Relaxed structures from a DFT study of F on O's site in amorphous InGaZnO4

They can include metastable forms and reference structures, such as a clean host or a free molecule. Learned potentials proposed many of the starting structures, and made any amorphous part.

A periodic cell (FGa24In24O95Zn24, charge +1), relaxed in r2SCAN:
168
Lattice="12.9211 0 0 0 12.9211 0 0 0 12.9211" pbc="T T T"
Zn 11.972 5.204 0.044
Ga 8.895 6.817 0.168
O 9.043 11.477 0.236
O 3.625 12.284 0.156
O 8.37 3.715 0.275
In 3.692 4.741 0.463
O 2.849 6.771 0.47
Ga 9.96 0.081 0.598
O 5.927 7.854 0.629
Ga 4.104 8.187 0.794
O 1.194 11.158 0.791
O 11.382 9.677 1.033
O 6.524 1.5 1.104
O 5.801 4.832 1.126
In 7.474 9.774 1.296
O 3.456 2.426 1.385
O 9.645 1.655 1.481
O 0.535 2.564 1.463
In 12.106 7.802 1.466
Ga 12.454 11.047 1.494
Ga 7.991 2.497 1.622
O 0.001 5.865 1.554
O 11.465 12.626 1.585
O 3.711 9.676 1.747
O 8.13 6.505 1.861
In 11.471 2.721 2.036
Ga 6.218 6.461 1.999
In 2.833 11.476 1.997
Zn 5.054 1.793 2.264
Ga 1.984 3.199 2.335
Zn 1.691 6.539 2.321
O 2.841 4.853 2.393
O 4.493 7.241 2.599
O 0.929 8.456 2.601
O 10.785 4.435 2.904
O 6.135 10.021 2.872
O 8.81 9.931 2.972
Zn 9.395 5.71 3.098
F 3.679 0.124 3.177
O 10.778 7.3 3.185
O 8.103 2.954 3.357
O 12.564 10.98 3.356
Zn 12.214 5.468 3.686
In 4.237 9.129 3.693
O 5.003 2.773 3.84
In 11.252 12.595 3.805
O 11.549 1.776 3.935
O 6.197 5.896 3.931
Ga 9.847 8.697 3.902
O 9.12 0.214 4.036
Zn 3.955 5.934 3.964
Ga 0.821 9.703 3.955
O 2.503 10.694 3.988
O 1.873 2.73 4.093
O 1.035 6.063 4.192
Ga 7.257 9.737 4.282
Zn 9.592 2.147 4.362
In 6.663 3.896 4.419
O 8.171 8.176 4.697
Ga 3.517 2.972 4.913
O 8.631 5.325 4.965
O 0.848 0.215 5.114
O 3.322 7.655 5.105
Ga 7.379 6.671 5.206
In 2.817 12.601 5.182
Ga 7.83 12.744 5.232
In 0.181 2.431 5.345
O 3.852 4.702 5.444
Ga 1.532 7.25 5.444
O 5.49 9.422 5.351
O 10.62 9.51 5.354
O 6.058 0.128 5.47
O 12.019 4.348 5.505
O 0.542 8.808 5.58
O 7.75 10.886 5.659
O 11.192 12.373 5.859
O 3.548 1.521 6.065
O 9.532 2.74 6.189
O 6.39 3.445 6.38
In 10.105 4.742 6.438
In 9.746 11.068 6.491
Zn 4.657 8.027 6.602
Ga 12.815 12.631 6.645
In 5.573 11.159 6.665
O 6.474 6.878 6.798
O 3.504 11.554 6.794
In 11.773 8.6 6.911
In 5.681 1.584 6.988
O 1.593 3.565 6.977
O 10.574 6.859 6.996
O 8.594 12.887 6.984
Zn 0.082 4.918 7.082
O 12.894 1.46 7.238
O 1.261 6.476 7.157
In 3.02 5.111 7.28
Zn 6.666 5.006 7.446
Ga 9.059 1.667 7.55
O 0.386 11.182 7.607
Zn 2.367 1.956 7.771
O 3.879 6.88 7.988
O 8.63 5.155 8.06
O 5.455 9.59 8.074
O 10.682 10.134 8.066
Zn 2.214 11.035 8.166
O 5.798 12.614 8.218
O 11.575 4.284 8.28
Ga 9.37 6.847 8.418
Zn 6.636 8.112 8.415
O 4.369 2.063 8.536
O 7.516 2.003 8.563
Zn 12.033 2.377 8.674
Zn 1.712 7.726 8.722
O 10.294 1.521 8.877
O 8.43 8.355 8.868
O 12.736 8.422 8.945
O 2.724 9.336 8.939
O 2.185 0.441 9.008
Zn 7.381 0.107 9.243
O 5.994 4.915 9.208
O 3.131 4.401 9.287
In 12.365 10.538 9.446
Zn 9.396 9.87 9.526
In 4.24 0.175 9.565
Zn 7.886 3.777 9.571
Ga 4.393 9.531 9.63
Ga 10.997 4.827 9.943
In 4.398 6.265 9.941
O 10.342 6.546 9.935
O 8.916 11.838 9.922
O 11.947 12.583 10.023
In 4.86 3.351 10.102
Ga 10.246 0.256 10.177
O 0.322 2.483 10.215
O 5.5 8.084 10.235
Ga 0.776 0.35 10.263
O 1.19 11.303 10.348
O 2.212 6.62 10.412
O 9.629 3.779 10.548
In 1.422 4.409 10.461
O 4.149 11.182 10.511
O 10.87 9.619 10.82
In 11.796 7.655 10.864
O 12.497 5.322 10.977
O 6.53 12.855 11.089
O 4.389 1.571 11.243
O 6.746 3.186 11.202
O 4.792 5.003 11.616
Zn 7.882 11.566 11.625
O 9.856 1.028 11.839
Zn 6.736 8.111 11.779
O 7.631 6.207 11.874
In 2.323 10.842 11.935
Ga 1.975 7.586 11.958
O 3.248 8.965 12.03
O 1.074 0.696 12.057
Zn 6.29 1.527 12.107
Ga 9.707 2.92 12.155
O 2.158 3.617 12.242
Zn 5.217 11.624 12.157
Zn 0.218 2.467 12.347
O 0.283 8.098 12.292
Ga 6.741 4.678 12.387
O 6.557 10.317 12.376
In 2.877 1.436 12.62
Zn 10.101 9.85 12.585
O 11.395 3.322 12.843
O 8.563 8.637 12.762
O 10.722 6.77 12.864

A periodic cell (FGa24In24O95Zn24, charge +1), relaxed in HSE06:
168
Lattice="12.9211 0 0 0 12.9211 0 0 0 12.9211" pbc="T T T"
Zn 11.958 5.227 0.04
O 3.619 12.265 0.149
Ga 8.883 6.829 0.177
O 9.063 11.487 0.238
O 8.358 3.693 0.262
In 3.683 4.76 0.449
O 2.846 6.776 0.474
Ga 9.976 0.09 0.598
O 5.904 7.841 0.631
Ga 4.095 8.185 0.809
O 1.201 11.17 0.807
O 11.409 9.679 1.018
O 6.526 1.508 1.11
O 5.78 4.839 1.104
In 7.483 9.797 1.303
O 3.433 2.376 1.392
O 9.654 1.656 1.486
O 0.52 2.585 1.463
In 12.094 7.809 1.476
Ga 12.462 11.049 1.506
Ga 7.998 2.491 1.623
O 12.9 5.882 1.561
O 11.467 12.621 1.589
O 3.703 9.66 1.775
O 8.117 6.484 1.857
In 11.47 2.738 2.038
Ga 6.211 6.452 1.995
In 2.841 11.461 1.996
Zn 5.048 1.794 2.264
Ga 1.986 3.183 2.327
Zn 1.673 6.532 2.319
O 2.834 4.839 2.37
O 4.502 7.237 2.617
O 0.904 8.461 2.614
O 10.786 4.433 2.912
O 6.141 10.022 2.863
O 8.809 9.937 2.975
Zn 9.391 5.706 3.105
F 3.702 0.093 3.181
O 10.761 7.309 3.176
O 8.099 2.963 3.354
O 12.553 10.988 3.364
Zn 12.21 5.48 3.692
In 4.245 9.125 3.701
O 4.993 2.783 3.837
In 11.248 12.611 3.79
O 11.558 1.779 3.928
O 6.204 5.867 3.93
Ga 9.828 8.693 3.903
O 9.13 0.226 4.044
Zn 3.955 5.924 3.968
Ga 0.814 9.712 3.958
O 2.491 10.702 3.982
O 1.87 2.737 4.092
O 1.039 6.076 4.197
Ga 7.252 9.744 4.277
Zn 9.598 2.161 4.366
In 6.657 3.878 4.421
O 8.143 8.168 4.662
Ga 3.511 2.973 4.916
O 8.642 5.333 4.981
O 0.872 0.233 5.131
O 3.322 7.67 5.11
Ga 7.377 6.661 5.196
In 2.823 12.619 5.165
Ga 7.856 12.741 5.245
In 0.179 2.439 5.34
O 5.494 9.445 5.34
Ga 1.535 7.26 5.446
O 10.597 9.47 5.371
O 6.091 0.134 5.504
O 12.01 4.347 5.507
O 3.829 4.7 5.454
O 0.538 8.812 5.589
O 7.766 10.885 5.653
O 11.22 12.323 5.823
O 3.561 1.522 6.061
O 9.523 2.742 6.199
O 6.38 3.447 6.375
In 10.102 4.736 6.45
In 9.767 11.056 6.476
Zn 4.665 8.02 6.599
Ga 12.814 12.646 6.636
In 5.59 11.167 6.661
O 3.526 11.548 6.74
O 6.481 6.884 6.788
In 11.764 8.586 6.914
In 5.694 1.59 7.002
O 1.591 3.56 6.976
O 10.586 6.849 7.011
O 8.638 12.871 6.978
Zn 0.078 4.912 7.079
O 12.832 1.474 7.207
O 1.266 6.472 7.151
In 3.007 5.107 7.285
Zn 6.667 5.011 7.447
Ga 9.075 1.651 7.553
O 0.398 11.214 7.618
Zn 2.394 1.977 7.785
O 3.89 6.853 7.984
Zn 2.226 10.917 8.01
O 8.631 5.158 8.064
O 5.456 9.588 8.054
O 10.703 10.141 8.055
O 5.781 12.607 8.229
O 11.572 4.289 8.285
Ga 9.38 6.84 8.427
Zn 6.652 8.124 8.412
O 7.523 1.985 8.548
O 4.386 2.061 8.54
Zn 12.036 2.379 8.684
Zn 1.701 7.704 8.739
O 10.287 1.527 8.896
O 8.447 8.354 8.86
O 12.736 8.432 8.94
O 2.735 9.313 8.91
O 2.18 0.485 9.036
O 5.978 4.904 9.201
Zn 7.361 0.106 9.262
O 3.11 4.389 9.286
In 12.381 10.54 9.441
Zn 9.417 9.878 9.512
In 4.213 0.174 9.556
Zn 7.89 3.764 9.573
Ga 4.398 9.536 9.609
Ga 11.01 4.829 9.95
In 4.402 6.262 9.93
O 10.362 6.548 9.935
O 8.916 11.844 9.932
O 11.95 12.583 10.003
In 4.846 3.356 10.104
Ga 10.252 0.252 10.18
O 0.309 2.519 10.232
O 5.49 8.091 10.226
Ga 0.781 0.316 10.274
O 2.228 6.622 10.418
O 1.165 11.294 10.397
In 1.424 4.4 10.479
O 4.148 11.178 10.491
O 9.636 3.789 10.554
O 10.879 9.621 10.816
In 11.793 7.667 10.863
O 12.508 5.325 10.979
O 6.537 12.861 11.111
O 4.381 1.565 11.233
O 6.727 3.198 11.196
O 4.777 5.011 11.601
Zn 7.888 11.582 11.646
O 9.879 1.032 11.844
Zn 6.717 8.12 11.796
O 7.623 6.216 11.885
Ga 1.976 7.586 11.96
In 2.319 10.842 11.951
O 1.08 0.711 12.052
Zn 6.282 1.542 12.111
O 3.228 8.975 12.056
Zn 5.215 11.617 12.132
Ga 9.714 2.925 12.155
O 2.18 3.62 12.247
Zn 0.207 2.467 12.346
O 0.279 8.07 12.282
Ga 6.735 4.683 12.381
O 6.566 10.323 12.392
In 2.88 1.431 12.609
Zn 10.108 9.845 12.591
O 8.558 8.647 12.79
O 11.387 3.337 12.853
O 10.707 6.786 12.868

A periodic cell (FGa24In24O95Zn24, charge -1), relaxed in r2SCAN:
168
Lattice="12.9211 0 0 0 12.9211 0 0 0 12.9211" pbc="T T T"
O 11.318 3.438 0.04
O 10.64 6.888 0.037
O 3.623 12.39 0.089
O 8.334 3.684 0.185
Zn 11.847 5.298 0.171
Ga 8.803 6.902 0.216
O 9.089 11.535 0.315
In 3.738 5.018 0.394
O 5.593 7.553 0.501
O 2.696 6.882 0.559
Ga 10.081 0.109 0.664
O 6.559 1.531 0.937
O 5.667 4.33 0.916
Ga 3.971 8.344 0.924
O 1.309 11.317 1.049
O 11.404 9.782 1.067
O 0.491 2.645 1.408
In 7.694 10.155 1.428
O 9.669 1.697 1.472
O 3.321 2.054 1.536
In 12.072 7.874 1.518
Ga 7.987 2.494 1.57
Ga 12.535 11.086 1.621
O 12.832 5.904 1.668
O 11.56 12.687 1.675
Zn 5.157 2.56 1.843
O 3.873 9.95 1.849
O 8.051 6.497 1.885
In 11.472 2.787 2.111
In 3.033 11.892 2.203
Ga 2.01 3.166 2.264
O 2.867 4.822 2.315
Ga 6.266 7.134 2.26
Zn 1.661 6.511 2.359
O 0.865 8.448 2.648
O 4.262 7.358 2.69
O 6.497 8.952 2.698
F 6.854 11.783 2.889
O 10.719 4.476 2.981
Zn 9.366 5.791 3.133
O 10.748 7.356 3.246
O 8.888 10.046 3.151
O 8.064 2.927 3.325
O 12.44 10.904 3.478
O 4.983 3.027 3.682
Zn 12.213 5.474 3.74
In 3.916 9.165 3.821
In 11.392 12.662 3.94
O 11.57 1.845 3.991
O 1.886 2.77 4.048
Zn 3.937 5.963 4.005
O 6.192 6.1 3.966
Ga 9.896 8.766 4.014
O 9.243 0.225 4.082
Ga 0.702 9.612 4.074
O 1.079 6.031 4.222
Ga 7.227 9.569 4.297
O 2.323 10.452 4.252
Zn 9.556 2.164 4.376
In 6.675 4.016 4.355
Ga 7.611 12.526 4.461
Ga 3.539 3.069 4.863
O 8.294 8.185 4.917
In 2.857 12.758 4.851
O 8.585 5.297 5.018
O 0.814 0.267 5.161
O 5.481 9.526 5.17
Ga 7.404 6.697 5.321
O 3.288 7.647 5.268
O 6.161 0.214 5.366
In 0.26 2.471 5.381
O 12.013 4.374 5.527
O 3.872 4.777 5.497
O 10.652 9.578 5.451
O 7.706 10.934 5.519
Ga 1.513 7.149 5.563
O 0.411 8.64 5.679
O 3.635 1.59 5.96
O 11.188 12.484 6.006
O 9.567 2.663 6.226
O 6.429 3.489 6.303
In 10.104 4.685 6.507
In 9.697 11.142 6.495
In 5.631 11.276 6.5
O 3.567 11.687 6.51
Zn 4.651 8.061 6.65
Ga 12.853 12.688 6.74
O 1.663 3.561 6.814
In 5.728 1.621 6.912
O 6.446 6.954 6.877
In 11.652 8.506 6.991
Zn 0.138 4.82 7.133
O 10.397 6.815 7.06
O 1.275 6.372 7.247
O 0.039 1.51 7.343
In 3.177 5.086 7.432
O 8.597 12.641 7.409
Ga 9.097 1.477 7.499
Zn 6.639 4.977 7.49
Zn 2.317 10.814 7.568
O 0.475 11.214 7.65
Zn 2.403 2.068 7.829
O 5.422 9.634 7.915
O 3.675 7.083 8.073
O 10.693 10.13 8.087
O 5.753 12.611 8.145
O 11.527 4.302 8.246
O 8.495 5.072 8.177
O 7.529 1.953 8.45
Zn 6.712 8.29 8.407
O 4.402 2.08 8.476
Ga 9.336 6.709 8.596
Zn 12.002 2.369 8.715
O 5.192 4.99 8.696
Zn 1.751 7.756 8.692
O 10.252 1.538 8.94
O 2.688 9.474 8.863
O 8.461 8.285 9.017
O 12.747 8.367 8.966
O 2.183 0.552 9.112
Zn 7.433 12.879 9.094
O 2.743 4.087 9.269
In 12.427 10.454 9.424
In 4.254 0.23 9.529
Zn 8.139 3.506 9.506
Ga 4.382 9.706 9.51
Zn 9.431 9.863 9.549
O 11.993 12.561 9.844
In 4.686 3.462 10.049
O 10.427 6.377 9.991
In 4.412 6.55 9.964
Ga 11.265 4.657 10.08
O 8.991 11.759 10.084
Ga 10.294 0.204 10.177
O 5.531 8.332 10.236
Ga 0.846 0.05 10.268
O 12.681 3.156 10.397
O 2.253 6.708 10.486
O 4.187 11.256 10.498
O 9.734 3.736 10.586
In 1.393 4.615 10.667
O 1.071 11.164 10.659
O 10.89 9.594 10.847
O 6.713 3.354 10.94
In 11.765 7.64 10.919
O 6.583 12.918 10.998
O 4.411 1.663 11.206
O 12.547 5.605 11.21
O 4.786 5.187 11.471
Zn 7.885 11.669 11.704
O 1.019 0.925 11.867
O 10.034 0.995 11.873
Zn 6.338 1.665 11.936
O 7.581 6.276 11.905
Ga 1.902 7.692 12.012
Zn 6.625 8.318 11.958
O 3.21 9.028 12.147
Zn 5.228 11.75 12.142
Ga 9.74 2.888 12.184
In 2.335 10.889 12.192
Zn 0.065 2.542 12.333
O 2.304 3.708 12.314
Ga 6.744 4.688 12.329
O 0.234 8.234 12.352
In 2.862 1.525 12.559
Zn 10.134 9.843 12.597
O 6.549 10.456 12.566
O 8.498 8.741 12.87

A periodic cell (FGa24In24O95Zn24, charge -1), relaxed in HSE06:
168
Lattice="12.9211 0 0 0 12.9211 0 0 0 12.9211" pbc="T T T"
O 11.323 3.438 0.041
O 10.63 6.889 0.045
O 3.614 12.373 0.077
O 8.333 3.668 0.172
Zn 11.841 5.309 0.167
Ga 8.796 6.906 0.226
O 9.094 11.534 0.312
In 3.728 5.016 0.384
O 5.58 7.564 0.521
O 2.709 6.886 0.568
Ga 10.077 0.11 0.659
O 6.559 1.543 0.944
O 5.645 4.318 0.895
Ga 3.965 8.354 0.955
O 11.426 9.778 1.058
O 1.302 11.338 1.072
O 0.482 2.641 1.412
In 7.703 10.151 1.42
O 9.673 1.696 1.472
O 3.31 2.031 1.526
In 12.06 7.873 1.528
Ga 7.992 2.495 1.568
Ga 12.533 11.084 1.64
O 12.821 5.918 1.669
O 11.542 12.673 1.679
Zn 5.143 2.562 1.844
O 8.044 6.494 1.89
O 3.855 9.954 1.886
In 11.471 2.789 2.108
In 3.049 11.906 2.194
Ga 2.008 3.152 2.255
O 2.853 4.806 2.286
Ga 6.269 7.149 2.269
Zn 1.654 6.503 2.354
O 4.263 7.377 2.718
O 0.837 8.456 2.657
O 6.512 8.961 2.686
F 6.849 11.797 2.901
O 10.731 4.474 2.976
Zn 9.374 5.793 3.139
O 8.882 10.06 3.147
O 10.726 7.375 3.238
O 8.065 2.953 3.315
O 12.426 10.916 3.492
O 4.978 3.042 3.683
Zn 12.226 5.465 3.742
In 3.888 9.178 3.848
In 11.35 12.665 3.917
O 11.573 1.836 3.979
O 1.88 2.786 4.045
Zn 3.954 5.983 4.035
O 6.197 6.088 3.966
Ga 9.873 8.774 4.014
O 9.228 0.242 4.085
Ga 0.678 9.613 4.085
O 1.087 6.043 4.223
Ga 7.215 9.586 4.289
O 2.296 10.431 4.307
Zn 9.556 2.179 4.382
In 6.671 4.01 4.354
Ga 7.609 12.524 4.47
In 2.863 12.743 4.841
Ga 3.532 3.073 4.859
O 8.268 8.189 4.893
O 8.593 5.305 5.032
O 0.847 0.283 5.176
O 5.473 9.56 5.151
Ga 7.405 6.696 5.315
O 3.283 7.655 5.286
O 6.172 0.217 5.386
In 0.26 2.461 5.373
O 12.013 4.36 5.528
O 3.858 4.773 5.509
O 10.619 9.559 5.468
O 7.71 10.938 5.52
Ga 1.508 7.154 5.569
O 0.383 8.625 5.682
O 3.639 1.589 5.947
O 11.2 12.45 5.969
O 9.568 2.67 6.237
O 6.429 3.484 6.293
In 10.11 4.685 6.515
In 9.704 11.142 6.497
In 5.629 11.282 6.5
O 3.577 11.697 6.501
Zn 4.647 8.056 6.666
Ga 12.849 12.69 6.717
O 1.669 3.544 6.828
In 5.731 1.625 6.912
O 6.449 6.952 6.867
In 11.637 8.505 6.994
Zn 0.145 4.806 7.125
O 10.409 6.808 7.073
O 1.277 6.365 7.244
O 0.001 1.51 7.317
In 3.166 5.08 7.435
O 8.621 12.642 7.407
Ga 9.107 1.479 7.507
Zn 6.643 4.974 7.484
Zn 2.309 10.819 7.543
O 0.475 11.241 7.66
Zn 2.435 2.022 7.773
O 5.44 9.628 7.901
O 3.675 7.058 8.077
O 10.703 10.134 8.083
O 5.755 12.618 8.14
O 11.53 4.308 8.247
O 8.5 5.075 8.181
O 7.543 1.953 8.449
Zn 6.719 8.274 8.41
O 4.409 2.081 8.472
Ga 9.346 6.702 8.604
Zn 12 2.376 8.71
O 5.213 4.987 8.706
Zn 1.753 7.751 8.698
O 2.709 9.465 8.816
O 10.262 1.519 8.943
O 8.472 8.278 9.01
O 12.745 8.378 8.963
O 2.196 0.541 9.097
Zn 7.436 12.883 9.089
O 2.768 4.142 9.289
In 12.434 10.456 9.419
In 4.26 0.232 9.52
Zn 8.144 3.511 9.516
Ga 4.388 9.703 9.483
Zn 9.448 9.858 9.547
O 12.003 12.546 9.877
In 4.689 3.465 10.041
O 10.444 6.378 9.993
In 4.4 6.531 9.959
Ga 11.277 4.658 10.079
O 8.995 11.759 10.087
Ga 10.303 0.194 10.184
O 5.51 8.317 10.226
Ga 0.864 0.038 10.256
O 12.699 3.166 10.391
O 2.257 6.725 10.502
O 4.208 11.255 10.458
O 9.752 3.729 10.585
In 1.4 4.618 10.673
O 1.09 11.155 10.65
O 10.903 9.584 10.844
O 6.704 3.358 10.939
In 11.781 7.64 10.91
O 6.584 -0.001 11.005
O 4.404 1.664 11.191
O 12.556 5.603 11.205
O 4.772 5.185 11.468
Zn 7.884 11.676 11.708
O 1.045 0.927 11.846
O 10.038 0.994 11.875
Zn 6.333 1.667 11.939
O 7.569 6.275 11.926
Ga 1.909 7.698 12.029
Zn 6.607 8.312 11.968
Zn 5.219 11.723 12.112
Ga 9.752 2.889 12.184
O 3.186 9.054 12.193
In 2.297 10.893 12.222
Zn 0.078 2.54 12.329
O 2.298 3.703 12.311
Ga 6.735 4.684 12.329
O 0.232 8.214 12.349
In 2.872 1.521 12.547
Zn 10.146 9.831 12.599
O 6.555 10.453 12.57
O 8.499 8.742 12.878
